Relaxed structures: R-3m RbTbSe2(0001) on Cmcm MgTi2O5(001)

6 cells of RbTbSe2(0001) on 5 of MgTi2O5(001), with [1-100] along [310]; the film is strained by +2.8% and −4.6% in the plane and +0.8% along its normal. The learned potential PET-MAD placed the film on the substrate, for up to three pairs of terminations. DFT then relaxed up to 6 Å on each side of the interface, with the rest of the substrate held and the rest of the film rigid, and the same atoms of each slab alone.

The interface (20 Mg, 100 O, 18 Rb, 36 Se, 18 Tb and 40 Ti atoms), relaxed in r2SCAN+rVV10:
232
Lattice="5.5974 4.8526 0 -7.4632 9.7051 0 0 0 56" pbc="T T F"
O -1.867 4.427 6.609
O 1.865 4.427 6.609
O -3.732 9.279 6.609
O -0.001 9.279 6.609
O -1.867 14.132 6.609
O 1.866 1.772 7.088
O -3.731 6.624 7.088
O 0 6.624 7.088
O 3.732 6.624 7.088
O -1.866 11.477 7.088
Ti -0.002 1.22 7.258
Ti -1.867 6.073 7.258
Ti 1.864 6.073 7.258
Ti -3.733 10.925 7.258
Ti -0.002 10.925 7.258
O 0 3.031 8.349
Ti -1.867 3.481 8.271
Ti 1.864 3.481 8.271
O -5.598 7.883 8.349
O -1.866 7.883 8.349
O 1.866 7.883 8.349
Ti -3.733 8.333 8.271
Ti -0.001 8.333 8.271
O -3.732 12.736 8.349
Ti -1.867 13.186 8.271
O -0.001 0.427 8.896
O -1.867 5.279 8.896
O 1.864 5.279 8.896
O -3.733 10.132 8.896
O -0.001 10.132 8.896
O -1.865 2.743 10.202
O 1.866 2.743 10.202
O -3.731 7.596 10.202
O 0 7.596 10.202
O -1.866 12.448 10.202
Mg 0 1.929 10.254
Mg -1.866 6.782 10.254
Mg 1.865 6.782 10.254
Mg -3.732 11.634 10.254
Mg 0 11.634 10.254
O 0 0.456 11.579
O -1.866 5.309 11.579
O 1.866 5.309 11.579
O -3.732 10.161 11.579
O 0 10.161 11.579
Ti -1.866 3.56 12.045
Ti 1.866 3.56 12.045
Ti -3.732 8.412 12.045
Ti 0 8.412 12.045
Ti -1.866 13.265 12.045
O 0 3.044 12.089
O -5.597 7.897 12.089
O -1.866 7.897 12.089
O 1.866 7.897 12.089
O -3.732 12.749 12.089
O 1.866 1.808 13.334
O -3.732 6.661 13.334
O 0 6.661 13.334
O 3.732 6.661 13.334
O -1.866 11.513 13.334
Ti 0 1.293 13.377
Ti -1.866 6.145 13.377
Ti 1.866 6.145 13.377
Ti -3.732 10.998 13.377
Ti 0 10.998 13.377
O -1.866 4.396 13.843
O 1.866 4.397 13.843
O -3.732 9.249 13.843
O 0 9.249 13.843
O -1.866 14.102 13.843
O 0 2.116 15.203
Mg -1.866 2.945 15.203
Mg 1.866 2.945 15.203
O -1.866 6.969 15.203
O 1.866 6.969 15.203
Mg -3.732 7.798 15.203
Mg 0 7.798 15.203
O -3.732 11.821 15.203
O 0 11.821 15.203
Mg -1.866 12.65 15.203
O -1.866 4.396 16.563
O 1.866 4.397 16.563
O -3.732 9.249 16.563
O 0 9.249 16.563
O -1.866 14.102 16.563
Ti 0 1.293 17.029
Ti -1.866 6.145 17.029
Ti 1.866 6.145 17.029
Ti -3.732 10.998 17.029
Ti 0 10.998 17.029
O 1.866 1.808 17.073
O -3.732 6.661 17.073
O 0 6.661 17.073
O 3.732 6.661 17.073
O -1.866 11.513 17.073
O 0 3.044 18.318
O -5.597 7.897 18.318
O -1.866 7.897 18.318
O 1.866 7.897 18.318
O -3.732 12.749 18.318
Ti -1.866 3.56 18.362
Ti 1.866 3.56 18.362
Ti -3.732 8.412 18.362
Ti 0 8.412 18.362
Ti -1.866 13.265 18.362
O 0 0.456 18.828
O -1.866 5.309 18.828
O 1.866 5.309 18.828
O -3.732 10.161 18.828
O 0 10.161 18.828
Mg -0.006 1.89 20.206
O -1.868 2.746 20.198
O 1.863 2.742 20.187
Mg -1.856 6.754 20.206
Mg 1.858 6.77 20.189
O -3.728 7.587 20.191
O 0 7.612 20.194
Mg -3.729 11.609 20.192
Mg 0 11.613 20.194
O -1.866 12.45 20.199
O 1.841 5.304 21.532
O -3.722 10.125 21.518
O 0.007 10.168 21.545
O -0.017 0.41 21.563
O -1.856 5.288 21.572
O -0.005 3.061 22.045
Ti -1.857 3.566 22.01
Ti 1.849 3.58 21.978
Ti -3.718 8.415 22.002
Ti -0.001 8.47 22.009
Ti -1.873 13.241 22.036
O -5.595 7.907 22.076
O -1.856 7.925 22.065
O 1.868 7.926 22.063
O -3.743 12.757 22.058
O 1.845 1.761 23.189
O 3.726 6.62 23.234
Ti 1.84 6.217 23.338
O -3.696 6.649 23.285
O -0.007 6.668 23.256
Ti -3.731 11.015 23.332
O -1.873 11.492 23.276
Ti -0.011 1.262 23.354
Ti -1.845 6.166 23.383
Ti 0.02 11.102 23.405
O -1.832 4.4 23.944
O 1.848 4.447 23.862
O -3.748 9.262 23.853
O 0.029 9.326 23.882
O -1.89 14.074 23.926
Mg 1.893 2.84 24.926
O 0.032 2.218 25.015
Mg -1.856 2.692 25.025
O 1.824 7.148 25.018
O -3.818 11.793 25.029
O -1.825 7.029 25.084
Mg -3.628 7.827 25.13
Mg -0.062 7.85 25.096
O 0.038 11.97 25.053
Mg -1.961 12.368 25.202
Rb -5.8 9.769 26.101
Rb -3.59 5.145 26.167
Rb 0.387 5.052 26.197
Se -3.807 8.219 28.015
Se -2.272 12.468 27.993
Se 0.019 8.884 28.184
Se 1.096 2.101 28.294
Se 2.634 5.91 28.329
Se -1.502 4.97 28.549
Tb -0.133 11.499 29.626
Tb 4.911 5.131 29.744
Tb -4.108 10.789 29.663
Tb -1.757 7.445 29.86
Tb 2.287 8.214 29.934
Tb 0.846 4.294 30.008
Se -5.889 9.088 31.217
Se -1.952 9.953 31.292
Se 3.157 3.414 31.372
Se -3.638 5.872 31.405
Se -1.014 2.583 31.476
Se 0.459 6.688 31.525
Rb 1.244 1.79 33.786
Rb -1.244 5.025 33.786
Rb 2.799 5.834 33.786
Rb -3.732 8.26 33.786
Rb 0.311 9.069 33.786
Rb -2.177 12.304 33.786
Se 0.911 4.221 36.186
Se 4.954 5.029 36.186
Se -1.577 7.456 36.186
Se 2.466 8.264 36.186
Se -4.064 10.691 36.186
Se -0.022 11.499 36.186
Tb -0.934 2.599 37.767
Tb 3.109 3.408 37.767
Tb -3.421 5.834 37.767
Tb 0.621 6.643 37.767
Tb -5.909 9.069 37.767
Tb -1.867 9.878 37.767
Se 1.264 1.784 39.348
Se -1.224 5.019 39.348
Se 2.818 5.828 39.348
Se -3.712 8.255 39.348
Se 0.331 9.063 39.348
Se -2.157 12.298 39.348
Rb 0.933 4.216 41.746
Rb 4.976 5.025 41.746
Rb -1.555 7.451 41.746
Rb 2.488 8.26 41.746
Rb -4.043 10.686 41.746
Rb 0 11.495 41.746
Se -0.955 2.603 44.146
Se 3.088 3.412 44.146
Se -3.443 5.838 44.146
Se 0.6 6.647 44.146
Se -5.93 9.073 44.146
Se -1.888 9.882 44.146
Tb 1.278 1.795 45.71
Tb -1.21 5.029 45.71
Tb 2.797 5.814 45.741
Tb -3.698 8.264 45.71
Tb 0.309 9.049 45.741
Tb -2.179 12.284 45.741
Se 0.996 4.208 47.289
Se 5.028 5.008 47.295
Se -1.492 7.443 47.289
Se 2.54 8.243 47.295
Se -3.979 10.678 47.289
Se 0.053 11.478 47.295
Rb -0.775 2.572 49.404
Rb -3.263 5.807 49.404
Rb -5.751 9.042 49.404

The strained slab of R-3m RbTbSe2(0001) alone (18 Rb, 36 Se and 18 Tb atoms), relaxed in r2SCAN+rVV10:
72
Lattice="5.5974 4.8526 0 -7.4632 9.7051 0 0 0 38.4" pbc="T T F"
Rb 1.037 4.309 7.561
Rb -3.648 5.763 7.639
Rb -6.326 9.219 7.649
Se -3.928 8.296 9.64
Se 1.044 1.891 9.724
Se -1.363 5.049 9.698
Se 2.64 5.897 9.735
Se 0.113 9.093 9.697
Se -2.392 12.344 9.685
Tb -1.681 7.495 11.243
Tb -4.167 10.722 11.241
Tb 4.832 5.055 11.295
Tb 2.353 8.291 11.264
Tb -0.161 11.511 11.266
Tb 0.814 4.279 11.389
Se -3.508 5.87 12.83
Se -5.985 9.094 12.84
Se -1.972 9.893 12.841
Se -1.028 2.626 12.882
Se 3.04 3.414 12.88
Se 0.519 6.695 12.881
Rb 1.233 1.797 15.25
Rb -1.254 5.032 15.25
Rb 2.788 5.841 15.25
Rb -3.742 8.267 15.25
Rb 0.3 9.076 15.25
Rb -2.187 12.311 15.25
Se 0.901 4.228 17.65
Se 4.943 5.037 17.65
Se -1.587 7.463 17.65
Se 2.455 8.272 17.65
Se -4.075 10.698 17.65
Se -0.032 11.507 17.65
Tb -0.944 2.606 19.231
Tb 3.098 3.415 19.231
Tb -3.432 5.841 19.231
Tb 0.611 6.65 19.231
Tb -5.92 9.076 19.231
Tb -1.877 9.885 19.231
Se 1.253 1.792 20.812
Se -1.235 5.027 20.812
Se 2.808 5.836 20.812
Se -3.722 8.262 20.812
Se 0.32 9.071 20.812
Se -2.168 12.306 20.812
Rb 0.922 4.224 23.21
Rb 4.965 5.032 23.21
Rb -1.565 7.459 23.21
Rb 2.477 8.267 23.21
Rb -4.053 10.694 23.21
Rb -0.011 11.502 23.21
Se -0.965 2.611 25.61
Se 3.077 3.419 25.61
Se -3.453 5.846 25.61
Se 0.59 6.654 25.61
Se -5.941 9.081 25.61
Se -1.898 9.889 25.61
Tb 1.267 1.802 27.174
Tb -1.221 5.037 27.174
Tb 2.786 5.821 27.205
Tb -3.708 8.272 27.174
Tb 0.298 9.056 27.205
Tb -2.189 12.291 27.205
Se 0.986 4.215 28.753
Se 5.018 5.016 28.759
Se -1.502 7.45 28.753
Se 2.53 8.251 28.759
Se -3.99 10.685 28.753
Se 0.042 11.486 28.759
Rb -0.786 2.579 30.868
Rb -3.273 5.814 30.868
Rb -5.761 9.05 30.868

The interface (20 Mg, 100 O, 18 Rb, 36 Se, 18 Tb and 40 Ti atoms), relaxed in r2SCAN+rVV10:
232
Lattice="5.5974 4.8526 0 -7.4632 9.7051 0 0 0 57.6" pbc="T T F"
O -1.865 2.626 6.707
O 1.867 2.626 6.707
O -3.73 7.479 6.707
O 0.001 7.479 6.707
O -1.865 12.331 6.707
Mg 0 2.023 6.832
Mg -1.866 6.875 6.832
Mg 1.865 6.875 6.832
Mg -3.732 11.728 6.832
Mg 0 11.728 6.832
O -0.001 0.435 7.923
O -1.867 5.288 7.923
O 1.864 5.288 7.923
O -3.733 10.14 7.923
O -0.001 10.14 7.923
Ti -1.867 3.538 8.401
Ti 1.865 3.538 8.401
Ti -3.733 8.39 8.401
Ti -0.001 8.39 8.401
Ti -1.867 13.243 8.401
O -0.002 3.073 8.558
O -5.599 7.925 8.558
O -1.867 7.925 8.558
O 1.864 7.925 8.558
O -3.733 12.778 8.558
O 1.865 1.778 9.734
O -3.732 6.631 9.734
O -0.001 6.631 9.734
O 3.731 6.631 9.734
O -1.867 11.483 9.734
Ti 0.002 1.263 9.801
Ti -1.864 6.115 9.801
Ti 1.868 6.115 9.801
Ti -3.729 10.968 9.801
Ti 0.002 10.968 9.801
O -1.865 4.399 10.245
O 1.866 4.4 10.245
O -3.731 9.252 10.245
O 0 9.252 10.245
O -1.865 14.105 10.245
O 0 2.116 11.606
Mg -1.866 2.945 11.606
Mg 1.866 2.945 11.606
O -1.866 6.969 11.606
O 1.866 6.969 11.606
Mg -3.732 7.798 11.606
Mg 0 7.798 11.606
O -3.732 11.821 11.606
O 0 11.821 11.606
Mg -1.866 12.65 11.606
O -1.866 4.396 12.966
O 1.866 4.397 12.966
O -3.732 9.249 12.966
O 0 9.249 12.966
O -1.866 14.102 12.966
Ti 0 1.293 13.432
Ti -1.866 6.145 13.432
Ti 1.866 6.145 13.432
Ti -3.732 10.998 13.432
Ti 0 10.998 13.432
O 1.866 1.808 13.476
O -3.732 6.661 13.476
O 0 6.661 13.476
O 3.732 6.661 13.476
O -1.866 11.513 13.476
O 0 3.044 14.721
O -5.597 7.897 14.721
O -1.866 7.897 14.721
O 1.866 7.897 14.721
O -3.732 12.749 14.721
Ti -1.866 3.56 14.765
Ti 1.866 3.56 14.765
Ti -3.732 8.412 14.765
Ti 0 8.412 14.765
Ti -1.866 13.265 14.765
O 0 0.456 15.231
O -1.866 5.309 15.231
O 1.866 5.309 15.231
O -3.732 10.161 15.231
O 0 10.161 15.231
Mg 0 1.907 16.59
O -1.866 2.737 16.59
O 1.866 2.737 16.59
Mg -1.866 6.76 16.59
Mg 1.866 6.76 16.59
O -3.732 7.589 16.59
O 0 7.589 16.59
Mg -3.732 11.613 16.59
Mg 0 11.613 16.59
O -1.866 12.442 16.59
O 0 0.456 17.95
O -1.866 5.309 17.95
O 1.866 5.309 17.95
O -3.732 10.161 17.95
O 0 10.161 17.95
Ti -1.866 3.56 18.416
Ti 1.866 3.56 18.416
Ti -3.732 8.412 18.416
Ti 0 8.412 18.416
Ti -1.866 13.265 18.416
O 0 3.044 18.46
O -5.597 7.897 18.46
O -1.866 7.897 18.46
O 1.866 7.897 18.46
O -3.732 12.749 18.46
Ti 0 1.293 19.749
O 1.866 1.808 19.705
Ti -1.866 6.145 19.749
Ti 1.866 6.145 19.749
O -3.732 6.661 19.705
O 0 6.661 19.705
O 3.732 6.661 19.705
Ti -3.732 10.998 19.749
Ti 0 10.998 19.749
O -1.866 11.513 19.705
O -1.866 4.396 20.215
O 1.866 4.397 20.215
O -3.732 9.249 20.215
O 0 9.249 20.215
O -1.866 14.102 20.215
Mg -1.861 2.924 21.54
Mg 1.866 2.908 21.521
Mg -3.733 7.766 21.531
Mg -0.003 7.766 21.526
Mg -1.869 12.627 21.539
O 0 2.109 21.591
O -1.869 6.957 21.597
O 1.87 6.969 21.594
O -3.731 11.806 21.599
O -0.002 11.818 21.596
O -1.879 4.423 22.915
O 1.885 4.445 22.852
O -3.733 9.28 22.894
O 0.011 9.29 22.868
O -1.895 14.131 22.904
O 1.87 1.813 23.428
O -0.002 6.668 23.426
O 3.738 6.672 23.449
O -1.877 11.522 23.439
Ti 0 1.37 23.519
Ti -1.864 6.219 23.519
Ti 1.872 6.246 23.502
O -3.731 6.657 23.451
Ti -3.727 11.078 23.515
Ti -0.014 11.087 23.515
Ti 1.867 3.641 24.46
Ti -3.747 8.466 24.508
Ti 0.009 8.491 24.485
Ti -1.868 13.35 24.548
Ti -1.861 3.629 24.554
O 0.018 3.094 24.71
O -5.604 7.939 24.683
O -1.863 7.928 24.73
O 1.86 7.939 24.7
O -3.743 12.775 24.736
O 0.036 0.429 25.194
O -1.805 5.268 25.214
O 1.847 5.263 25.175
O -3.721 10.097 25.224
O -0.061 10.113 25.184
Rb 0.181 5.596 27.488
Rb -1.957 9.101 27.542
Rb -4.774 11.823 27.539
Se 2.524 4.72 29.737
Se -3.958 7.229 29.707
Se -1.501 3.934 29.755
Se 0.08 7.998 29.761
Se -6.505 10.397 29.813
Se -2.447 11.267 29.798
Tb 0.711 3.122 31.336
Tb -1.768 6.364 31.304
Tb 2.303 7.162 31.28
Tb -4.258 9.587 31.342
Tb -0.164 10.443 31.282
Tb -2.706 13.657 31.33
Se -1.118 1.502 32.936
Se -3.58 4.735 32.897
Se 0.461 5.559 32.913
Se -6.074 7.96 32.923
Se -2.002 8.794 32.906
Se -4.524 12.018 32.942
Rb -1.315 3.907 35.304
Rb 2.727 4.716 35.304
Rb -3.803 7.142 35.304
Rb 0.239 7.951 35.304
Rb -6.291 10.377 35.304
Rb -2.248 11.186 35.304
Se 0.84 3.103 37.704
Se -1.648 6.338 37.704
Se 2.394 7.146 37.704
Se -4.136 9.573 37.704
Se -0.093 10.381 37.704
Se -2.581 13.616 37.704
Tb -1.005 1.481 39.285
Tb -3.493 4.716 39.285
Tb 0.55 5.525 39.285
Tb -5.981 7.951 39.285
Tb -1.938 8.759 39.285
Tb -4.426 11.995 39.285
Se -1.296 3.901 40.865
Se 2.747 4.71 40.865
Se -3.784 7.136 40.865
Se 0.259 7.945 40.865
Se -6.271 10.371 40.865
Se -2.229 11.18 40.865
Rb 0.861 3.098 43.264
Rb -1.626 6.333 43.264
Rb 2.416 7.142 43.264
Rb -4.114 9.568 43.264
Rb -0.072 10.377 43.264
Rb -2.559 13.612 43.264
Se -1.026 1.485 45.663
Se -3.514 4.72 45.663
Se 0.528 5.529 45.663
Se -6.002 7.955 45.663
Se -1.959 8.764 45.663
Se -4.447 11.999 45.663
Tb 2.761 4.72 47.228
Tb 0.273 7.955 47.228
Tb -2.215 11.19 47.228
Tb -1.318 3.887 47.258
Tb -3.805 7.122 47.258
Tb -6.293 10.357 47.258
Se 0.914 3.081 48.813
Se -1.574 6.316 48.813
Se 2.479 7.133 48.807
Se -4.061 9.551 48.813
Se -0.008 10.368 48.807
Se -2.496 13.603 48.807
Rb 0.708 5.498 50.922
Rb -1.78 8.733 50.922
Rb -4.267 11.968 50.922
